Relaxed surfaces of BNi12Pd4 (Im-3m)

Miller indices refer to the conventional cell with roughly a = 7.3 Å. A slab's termination, or an adsorbate's site, needn't be the most stable one. Unless it was free, the lattice is the bulk crystal's, which may come from another functional.

A (111) slab (5 B, 60 Ni and 20 Pd atoms, net moment 48.7 μB), relaxed in r2SCAN with the first 34 atoms held:
85
Lattice="10.3111 0 0 5.1555 8.9296 0 0 0 23.8198" pbc="T T F"
Ni 10.311 4.368 10.229
Ni 8.938 6.746 10.229
Ni 11.684 6.746 10.229
Pd 0 0 10.297
Ni 2.578 0 10.297
Pd 5.156 0 10.297
Ni 7.733 0 10.297
Ni 1.289 2.232 10.297
Ni 9.022 2.232 10.297
Pd 2.578 4.465 10.297
Pd 7.733 4.465 10.297
Ni 3.867 6.697 10.297
Ni 6.444 6.697 10.297
Ni 3.783 2.184 10.366
Ni 6.528 2.184 10.366
Ni 5.156 4.562 10.366
B 10.311 5.953 11.349
Ni 1.373 0.793 12.333
Ni 8.938 0.793 12.333
Ni 5.156 7.344 12.333
Ni 3.867 0.744 12.402
Ni 6.444 0.744 12.402
Ni 2.578 2.977 12.402
Pd 5.156 2.977 12.402
Ni 7.733 2.977 12.402
Pd 10.311 2.977 12.402
Ni 3.867 5.209 12.402
Ni 6.444 5.209 12.402
Pd 7.733 7.441 12.402
Pd 12.889 7.441 12.402
Ni 8.938 5.16 12.47
Ni 11.684 5.16 12.47
Ni 10.311 7.538 12.47
B 0 0 13.454
B 0 0 7.66
Ni 5.156 1.4 8.152
Pd 2.562 1.479 8.169
Pd 7.749 1.479 8.169
Ni 9.017 3.743 8.218
Ni 11.605 3.743 8.218
Ni 3.79 3.765 8.152
Ni 6.521 3.765 8.152
Ni 7.75 5.937 8.218
Ni 12.872 5.937 8.218
Pd 5.156 5.971 8.169
Pd 10.311 5.953 8.155
Ni 9.044 8.179 8.218
Ni 11.578 8.179 8.218
Ni 10.311 1.736 8.305
Ni 6.659 8.062 8.305
Ni 13.963 8.062 8.305
B 5.156 2.977 9.238
Ni 5.156 1.4 14.446
Ni 3.79 3.765 14.446
Ni 6.521 3.765 14.446
Pd 2.58 1.489 14.492
Pd 7.731 1.489 14.492
Ni 9.028 3.72 14.528
Ni 11.594 3.72 14.528
Pd 5.156 5.951 14.492
Ni 7.736 5.959 14.528
Pd 10.311 5.953 14.499
Ni 12.887 5.959 14.528
Ni 9.018 8.181 14.528
Ni 11.604 8.181 14.528
Ni 10.311 1.57 14.578
Ni 6.515 8.144 14.578
Ni 14.107 8.144 14.578
B 5.156 2.977 15.599
Ni 10.311 4.402 16.539
Ni 8.968 6.728 16.539
Ni 11.654 6.728 16.539
Ni 3.772 2.178 16.645
Ni 6.539 2.178 16.645
Ni 9.055 2.255 16.571
Ni 11.567 2.255 16.571
Pd 7.758 4.479 16.632
Pd 12.864 4.479 16.632
Ni 5.156 4.575 16.645
Ni 6.481 6.714 16.571
Ni 14.142 6.714 16.571
Ni 7.737 8.89 16.571
Pd 10.311 8.901 16.632
Ni 12.885 8.89 16.571
Pd 0 0 16.652

A (100) slab (3 B, 36 Ni and 12 Pd atoms, net moment 27.9 μB), relaxed in r2SCAN with the first 17 atoms held:
51
Lattice="7.291 0 0 0 7.291 0 0 0 23.5125" pbc="T T F"
Ni 1.823 0 10.786
Ni 5.468 0 10.786
Ni 3.646 1.704 10.786
Ni 0 1.823 10.786
Ni 1.704 3.646 10.786
B 3.646 3.646 10.786
Ni 5.587 3.646 10.786
Ni 0 5.468 10.786
Ni 3.646 5.587 10.786
Ni 0 0 12.49
Ni 3.646 0 12.608
Pd 1.823 1.823 12.608
Pd 5.468 1.823 12.608
Ni 0 3.646 12.608
Pd 1.823 5.468 12.608
Pd 5.468 5.468 12.608
Ni 3.646 3.646 12.727
B 0 0 6.883
Ni 1.891 0 7.173
Ni 5.4 0 7.173
Ni 3.646 1.815 7.223
Ni 0 1.891 7.173
Ni 1.815 3.646 7.223
Ni 5.476 3.646 7.223
Ni 0 5.4 7.173
Ni 3.646 5.476 7.223
Ni 3.646 0 8.928
Ni 0 3.646 8.928
Ni 3.646 3.646 8.861
Ni 0 0 9.028
Pd 1.82 1.82 8.957
Pd 5.471 1.82 8.957
Pd 1.82 5.471 8.957
Pd 5.471 5.471 8.957
B 0 0 14.415
Ni 1.953 0 14.448
Ni 5.338 0 14.448
Ni 3.646 1.841 14.45
Ni 0 1.953 14.448
Ni 1.841 3.646 14.45
Ni 5.45 3.646 14.45
Ni 0 5.338 14.448
Ni 3.646 5.45 14.45
Ni 3.646 3.646 16.019
Ni 3.646 0 16.126
Ni 0 3.646 16.126
Ni 0 0 16.269
Pd 1.835 1.835 16.276
Pd 5.456 1.835 16.276
Pd 1.835 5.456 16.276
Pd 5.456 5.456 16.276

A (211) slab (4 B, 48 Ni and 16 Pd atoms, net moment 37.7 μB), relaxed in r2SCAN with the first 26 atoms held:
68
Lattice="6.3142 0 0 0 10.3111 0 0 0 25.5874" pbc="T T F"
Ni 1.121 3.783 10.909
Ni 1.121 6.528 10.909
Ni 1.052 1.289 10.958
Ni 1.052 9.022 10.958
Pd 3.157 0 11.702
Ni 3.157 2.578 11.702
B 0 5.156 11.702
Pd 3.157 5.156 11.702
Ni 3.157 7.733 11.702
Ni 5.262 1.289 12.446
Ni 5.262 9.022 12.446
Ni 5.193 3.783 12.494
Ni 5.193 6.528 12.494
Ni 0.984 0 13.093
Pd 1.052 2.578 13.19
Pd 1.052 7.733 13.19
Ni 1.121 5.156 13.287
Ni 3.226 1.373 13.886
Ni 3.157 3.867 13.934
Ni 3.157 6.444 13.934
Ni 3.226 8.938 13.886
B 2.105 0 14.678
Pd 5.262 0 14.678
Ni 5.262 2.578 14.678
Pd 5.262 5.156 14.678
Ni 5.262 7.733 14.678
Pd 3.137 2.625 7.28
Pd 3.137 7.686 7.28
Ni 3.17 0 7.354
Ni 3.299 5.156 7.444
Ni 5.285 1.383 7.927
Ni 5.285 8.928 7.927
Ni 5.235 3.879 8.03
Ni 5.235 6.432 8.03
Pd 0.995 0 8.62
Pd 1.028 5.156 8.598
Ni 1.039 2.579 8.738
Ni 1.039 7.732 8.738
B 4.303 0 8.813
Ni 3.062 1.368 9.522
Ni 3.137 3.858 9.481
Ni 3.137 6.453 9.481
Ni 3.062 8.943 9.522
Ni 5.209 5.156 10.129
Pd 5.28 2.555 10.232
Pd 5.28 7.756 10.232
Ni 5.377 0 10.381
Ni 1.059 3.872 15.442
Ni 1.059 6.439 15.442
Ni 0.961 1.353 15.487
Ni 0.961 8.958 15.487
Pd 3.186 2.554 16.117
Pd 3.186 7.757 16.117
Ni 3.157 5.156 16.159
Ni 3.225 0 16.263
Ni 5.339 3.718 16.9
Ni 5.339 6.593 16.9
Ni 5.276 1.279 16.973
Ni 5.276 9.032 16.973
Ni 1.061 2.57 17.615
Ni 1.061 7.741 17.615
Pd 1.043 0 17.726
Pd 0.966 5.156 17.703
B 4.615 5.156 17.93
Ni 3.164 3.891 18.226
Ni 3.164 6.42 18.226
Ni 3.152 1.341 18.256
Ni 3.152 8.97 18.256

A (110) slab (2 B, 24 Ni and 8 Pd atoms, net moment 18 μB), relaxed in r2SCAN with the first 17 atoms held:
34
Lattice="6.3142 0 0 -2.1047 5.9531 0 0 0 23.3861" pbc="T T F"
B 0 0 9.718
Pd 3.157 0 9.718
Ni 1.121 1.585 9.718
Pd -1.052 2.977 9.718
Ni 3.089 4.368 9.718
Ni 3.157 2.232 11.007
Ni 1.052 3.721 11.007
Ni 5.193 0.793 11.091
Ni -0.984 5.16 11.091
Ni 3.157 0 12.296
Pd 1.052 1.488 12.296
Ni -1.052 2.977 12.296
Pd 3.157 4.465 12.296
Ni 3.226 2.184 13.5
Ni 0.984 3.769 13.5
Ni 5.262 0.744 13.584
Ni -1.052 5.209 13.584
Pd 1.086 1.535 7.14
Pd 3.124 4.418 7.14
Ni 3.157 0 7.255
Ni -1.052 2.977 7.255
Ni 5.235 0.763 8.313
Ni -1.026 5.19 8.313
Ni 3.178 2.218 8.405
Ni 1.032 3.735 8.405
Pd 3.157 0 14.927
Ni 0.998 1.411 14.894
Pd -1.052 2.977 14.927
B 2.105 2.977 14.87
Ni 3.212 4.542 14.894
Ni 5.313 0.708 15.988
Ni -1.104 5.245 15.988
Ni 3.219 2.188 16.138
Ni 0.99 3.765 16.138
